Relaxed structures from a DFT study of a free-standing 1.43 nm thick (111) film of Au (Fm-3m); 6 atomic layers

They can include metastable forms, forms that only their symmetry keeps from distorting, and reference structures, such as a clean host or a free molecule. Many lattices were held, and may come from another functional.

A film (6 Au atoms), relaxed in PBEsol:
6
Lattice="2.9184 0 0 1.4592 2.5274 0 0 0 26.9" pbc="T T F"
Au 2.918 1.685 7.656
Au 1.459 0.842 9.993
Au 0 0 12.297
Au 2.918 1.685 14.603
Au 1.459 0.842 16.907
Au 0 0 19.244

A film (6 Au atoms), relaxed in r2SCAN:
6
Lattice="2.9184 0 0 1.4592 2.5274 0 0 0 26.9" pbc="T T F"
Au 2.918 1.685 7.507
Au 1.459 0.842 9.911
Au 0 0 12.274
Au 2.918 1.685 14.626
Au 1.459 0.842 16.989
Au 0 0 19.393
